Relaxed structures from a DFT study of a free-standing (100) film of 6 cation layers cut from brookite (Pbca) TiO2; indexed on a 9.2 × 5.4 × 5.1 Å cell, with 4 H2O taken up on each face per 28 Å² cell

They can include metastable forms, forms that only their symmetry keeps from distorting, and reference structures, such as a clean host or a free molecule. Many lattices were held, and may come from another functional. Learned potentials proposed many of the starting structures, and made any amorphous part.

A film (16 H, 32 O and 12 Ti atoms), relaxed in r2SCAN+rVV10:
60
Lattice="5.1229 0 0 0 5.4414 0 0 0 33.2" pbc="T T F"
H 2.135 1.139 7.014
H 4.697 1.576 7.013
O 2.994 0.902 7.411
O 0.432 1.814 7.411
H 0.416 1.289 8.248
H 2.977 1.428 8.247
H 0.194 3.165 8.592
H 2.755 4.996 8.593
O 0.022 3.456 9.514
O 2.584 4.705 9.515
H 2.516 3.725 9.591
H 5.078 4.435 9.591
O 0.237 0.738 9.879
O 2.799 1.981 9.879
Ti 1.789 0.667 10.881
Ti 4.351 2.053 10.881
O 3.538 0.812 11.99
O 0.976 1.908 11.99
O 4.201 3.537 12.092
O 1.639 4.624 12.092
Ti 0.686 3.304 13.207
Ti 3.248 4.857 13.207
O 2.374 3.322 14.139
O 4.935 4.839 14.139
O 2.378 0.594 14.494
O 4.94 2.125 14.494
Ti 0.716 0.543 15.423
Ti 3.277 2.177 15.423
O 4.178 0.81 16.514
O 1.616 1.91 16.514
O 3.505 3.53 16.685
O 0.943 4.631 16.686
Ti 1.844 3.263 17.776
Ti 4.406 4.898 17.775
O 0.182 3.314 18.706
O 2.743 4.845 18.706
O 0.186 0.601 19.06
O 2.748 2.118 19.06
Ti 1.874 0.583 19.992
Ti 4.435 2.135 19.992
O 3.482 0.815 21.107
O 0.92 1.902 21.107
O 4.144 3.532 21.209
O 1.583 4.627 21.209
Ti 0.77 3.386 22.318
Ti 3.331 4.772 22.318
O 2.322 3.458 23.32
O 4.883 4.7 23.321
H 0.035 1.001 23.608
H 2.596 1.715 23.609
O 2.542 0.735 23.687
O 5.104 1.982 23.686
H 2.346 0.444 24.604
H 4.908 2.272 24.603
H 2.112 4.013 24.95
H 4.674 4.145 24.95
O 4.651 3.619 25.787
O 2.09 4.537 25.787
H 0.386 3.856 26.187
H 2.947 4.3 26.187

A film (16 H, 32 O and 12 Ti atoms), relaxed in r2SCAN+rVV10:
60
Lattice="5.1229 0 0 0 5.4414 0 0 0 33.2" pbc="T T F"
H 3.632 0.55 6.999
H 2.05 0.579 6.976
O 2.828 0.006 7.11
H 0.154 2.206 7.215
O 0.239 1.248 7.276
H 0.237 1.076 8.251
H 2.78 5.016 8.574
H 1.066 3.222 9.451
O 0.116 3.423 9.486
O 2.677 4.777 9.561
H 2.813 3.814 9.706
H 0.05 4.392 9.668
O 0.269 0.736 9.918
O 2.793 2.089 9.969
Ti 1.823 0.684 10.911
Ti 4.354 2.034 10.918
O 3.564 0.797 12.017
O 0.994 1.918 12.027
O 4.208 3.535 12.128
O 1.647 4.636 12.123
Ti 0.692 3.308 13.233
Ti 3.253 4.845 13.25
O 2.382 3.328 14.174
O 4.942 4.845 14.174
O 2.387 0.601 14.523
O 4.949 2.13 14.526
Ti 0.725 0.548 15.453
Ti 3.289 2.178 15.458
O 4.188 0.814 16.546
O 1.626 1.915 16.546
O 3.516 3.535 16.718
O 0.954 4.636 16.717
Ti 1.856 3.269 17.806
Ti 4.418 4.901 17.809
O 0.193 3.321 18.738
O 2.755 4.852 18.738
O 0.197 0.607 19.092
O 2.759 2.124 19.092
Ti 1.885 0.59 20.023
Ti 4.446 2.142 20.024
O 3.493 0.822 21.139
O 0.931 1.91 21.138
O 4.154 3.539 21.24
O 1.592 4.636 21.241
Ti 0.78 3.395 22.349
Ti 3.341 4.779 22.35
O 2.33 3.466 23.353
O 4.892 4.708 23.353
H 0.046 1.01 23.637
H 2.607 1.723 23.637
O 2.546 0.742 23.714
O 5.107 1.991 23.714
H 2.359 0.453 24.633
H 4.92 2.28 24.633
H 2.129 4.021 24.988
H 4.69 4.154 24.989
O 4.67 3.628 25.824
O 2.108 4.547 25.824
H 0.404 3.865 26.224
H 2.966 4.31 26.224

A film (16 H, 32 O and 12 Ti atoms), relaxed in r2SCAN+rVV10:
60
Lattice="5.1229 0 0 0 5.4414 0 0 0 33.2" pbc="T T F"
H 2.119 1.141 7.022
H 4.682 1.577 7.022
O 2.978 0.903 7.419
O 0.417 1.816 7.419
H 0.401 1.291 8.256
H 2.963 1.429 8.255
H 0.18 3.166 8.6
H 2.741 4.996 8.599
O 0.01 3.457 9.522
O 2.571 4.705 9.521
H 2.503 3.725 9.598
H 5.065 4.437 9.598
O 0.225 0.739 9.887
O 2.787 1.982 9.887
Ti 1.777 0.667 10.888
Ti 4.338 2.054 10.889
O 3.526 0.813 11.998
O 0.965 1.909 11.998
O 4.189 3.538 12.1
O 1.628 4.625 12.1
Ti 0.674 3.305 13.214
Ti 3.235 4.859 13.216
O 2.362 3.324 14.146
O 4.923 4.84 14.146
O 2.367 0.596 14.501
O 4.928 2.127 14.5
Ti 0.704 0.544 15.428
Ti 3.267 2.183 15.432
O 4.167 0.815 16.522
O 1.604 1.912 16.519
O 3.492 3.533 16.693
O 0.93 4.633 16.692
Ti 1.833 3.264 17.778
Ti 4.397 4.912 17.788
O 0.169 3.321 18.712
O 2.731 4.845 18.715
O 0.177 0.597 19.072
O 2.726 2.115 19.068
Ti 1.847 0.579 19.987
Ti 4.406 2.189 20.015
O 3.484 0.842 21.113
O 0.91 1.906 21.106
O 4.142 3.545 21.244
O 1.63 4.625 21.249
Ti 0.664 3.415 22.257
Ti 3.284 4.988 22.448
O 4.891 4.712 23.322
O 2.325 3.439 23.388
H 2.635 1.606 23.607
O 2.5 0.647 23.736
H 0.299 1.094 23.665
O 5.1 2.019 23.679
H 2.216 3.651 24.347
H 4.999 2.344 24.605
H 4.796 4.197 24.944
H 2.332 5.292 25.336
O 4.785 3.656 25.771
O 2.219 4.5 25.908
H 0.527 3.878 26.167
H 3.121 4.239 26.178

A film (16 H, 32 O and 12 Ti atoms), relaxed in r2SCAN+rVV10:
60
Lattice="5.1229 0 0 0 5.4414 0 0 0 33.3" pbc="T T F"
H 2.041 0.601 6.993
H 3.623 0.572 7.017
O 2.818 0.028 7.126
H 0.143 2.228 7.237
O 0.229 1.27 7.295
H 0.228 1.094 8.269
H 2.77 5.034 8.588
H 1.056 3.237 9.469
O 0.106 3.438 9.503
O 2.666 4.793 9.574
H 2.804 3.83 9.718
H 0.039 4.408 9.685
O 0.259 0.751 9.935
O 2.783 2.104 9.987
Ti 1.813 0.698 10.927
Ti 4.344 2.049 10.935
O 3.554 0.812 12.034
O 0.984 1.932 12.045
O 4.198 3.55 12.145
O 1.638 4.651 12.139
Ti 0.683 3.323 13.251
Ti 3.245 4.86 13.267
O 2.372 3.343 14.191
O 4.932 4.859 14.191
O 2.377 0.616 14.541
O 4.938 2.146 14.544
Ti 0.715 0.563 15.473
Ti 3.278 2.19 15.475
O 4.177 0.828 16.564
O 1.615 1.929 16.565
O 3.505 3.549 16.735
O 0.943 4.65 16.734
Ti 1.844 3.283 17.826
Ti 4.404 4.911 17.824
O 0.181 3.336 18.757
O 2.744 4.866 18.754
O 0.187 0.621 19.108
O 2.75 2.139 19.108
Ti 1.877 0.602 20.048
Ti 4.438 2.139 20.032
O 3.484 0.829 21.153
O 0.921 1.93 21.159
O 4.128 3.532 21.265
O 1.576 4.653 21.254
Ti 0.747 3.419 22.371
Ti 3.338 4.769 22.364
O 4.899 4.825 23.312
O 2.3 3.472 23.364
H 4.878 1.11 23.582
H 2.519 1.687 23.615
O 5.016 2.072 23.725
H 1.503 0.516 23.83
O 2.453 0.717 23.796
H 4.911 2.314 24.711
H 2.33 3.817 25.032
O 2.328 3.993 26.006
H 2.414 4.952 26.063
O 4.862 2.751 26.174
H 0.517 3.324 26.307
H 4.058 3.295 26.283

A film (16 H, 32 O and 12 Ti atoms), relaxed in r2SCAN+rVV10:
60
Lattice="5.1229 0 0 0 5.4414 0 0 0 33.4" pbc="T T F"
H 2.029 0.601 7.021
H 3.611 0.571 7.044
O 2.806 0.028 7.154
O 0.219 1.27 7.323
H 0.133 2.228 7.263
H 0.217 1.096 8.298
H 2.758 5.034 8.618
H 1.045 3.241 9.5
O 0.095 3.44 9.536
O 2.656 4.793 9.604
H 2.794 3.831 9.748
H 0.028 4.41 9.717
O 0.25 0.753 9.966
O 2.773 2.105 10.019
Ti 1.803 0.699 10.959
Ti 4.335 2.05 10.966
O 3.545 0.811 12.065
O 0.974 1.931 12.077
O 4.188 3.549 12.178
O 1.628 4.651 12.171
Ti 0.673 3.323 13.283
Ti 3.234 4.86 13.298
O 2.362 3.342 14.223
O 4.922 4.86 14.222
O 2.367 0.616 14.572
O 4.928 2.146 14.577
Ti 0.706 0.56 15.505
Ti 3.269 2.192 15.507
O 4.166 0.827 16.594
O 1.604 1.927 16.598
O 3.493 3.548 16.768
O 0.931 4.649 16.768
Ti 1.835 3.274 17.863
Ti 4.397 4.914 17.855
O 0.172 3.345 18.8
O 2.733 4.857 18.79
O 0.177 0.628 19.136
O 2.752 2.142 19.136
Ti 1.863 0.566 20.091
Ti 4.42 2.142 20.056
O 3.493 0.798 21.154
O 0.952 1.942 21.165
O 1.548 4.672 21.338
O 4.133 3.485 21.373
Ti 3.217 4.746 22.352
Ti 0.716 3.237 22.511
O 2.284 3.518 23.416
O 4.854 4.737 23.437
H 0.027 0.216 23.65
H 1.799 1.214 23.825
H 3.343 1.488 23.805
O 0.124 1.923 23.77
O 2.678 0.77 23.857
H 0.079 2.251 24.728
H 2.496 3.876 25.099
O 2.567 4.022 26.07
H 2.636 4.98 26.144
O 5.116 2.748 26.23
H 4.314 3.299 26.311
H 0.765 3.323 26.379

A film (16 H, 32 O and 12 Ti atoms), relaxed in r2SCAN+rVV10:
60
Lattice="5.1229 0 0 0 5.4414 0 0 0 33.2" pbc="T T F"
H 4.622 2.135 7.002
H 1.081 2.166 7.027
O 0.276 2.709 7.137
H 2.724 0.507 7.242
O 2.81 1.465 7.303
H 2.807 1.637 8.278
H 0.223 3.142 8.602
O 2.678 4.734 9.516
H 3.628 4.934 9.48
O 0.115 3.382 9.588
H 2.611 3.765 9.697
H 0.253 4.344 9.733
O 2.832 1.98 9.948
O 0.233 0.629 10
Ti 1.794 0.683 10.948
Ti 4.385 2.034 10.941
O 1.005 1.921 12.047
O 3.557 0.8 12.058
O 4.21 3.522 12.155
O 1.648 4.625 12.16
Ti 0.692 3.313 13.281
Ti 3.253 4.853 13.266
O 2.381 3.316 14.206
O 4.944 4.832 14.206
O 2.389 0.588 14.56
O 4.951 2.118 14.556
Ti 0.728 0.539 15.489
Ti 3.289 2.177 15.489
O 4.19 0.808 16.582
O 1.627 1.905 16.578
O 3.516 3.525 16.753
O 0.954 4.627 16.753
Ti 1.859 3.257 17.84
Ti 4.422 4.905 17.848
O 0.195 3.313 18.772
O 2.756 4.838 18.776
O 0.202 0.589 19.134
O 2.75 2.108 19.13
Ti 1.872 0.571 20.047
Ti 4.432 2.184 20.079
O 3.508 0.836 21.176
O 0.935 1.9 21.169
O 4.17 3.542 21.305
O 1.655 4.619 21.312
Ti 0.691 3.408 22.322
Ti 3.307 4.981 22.51
O 2.359 3.422 23.442
O 4.922 4.712 23.385
H 0.239 1.062 23.718
H 2.622 1.595 23.665
O 0.006 2.014 23.74
O 2.536 0.632 23.806
H 2.242 3.63 24.404
H 4.916 2.315 24.652
H 4.703 4.184 24.996
H 2.146 5.267 25.394
O 4.703 3.643 25.822
O 2.139 4.455 25.944
H 3.819 3.815 26.198
H 1.213 4.265 26.192
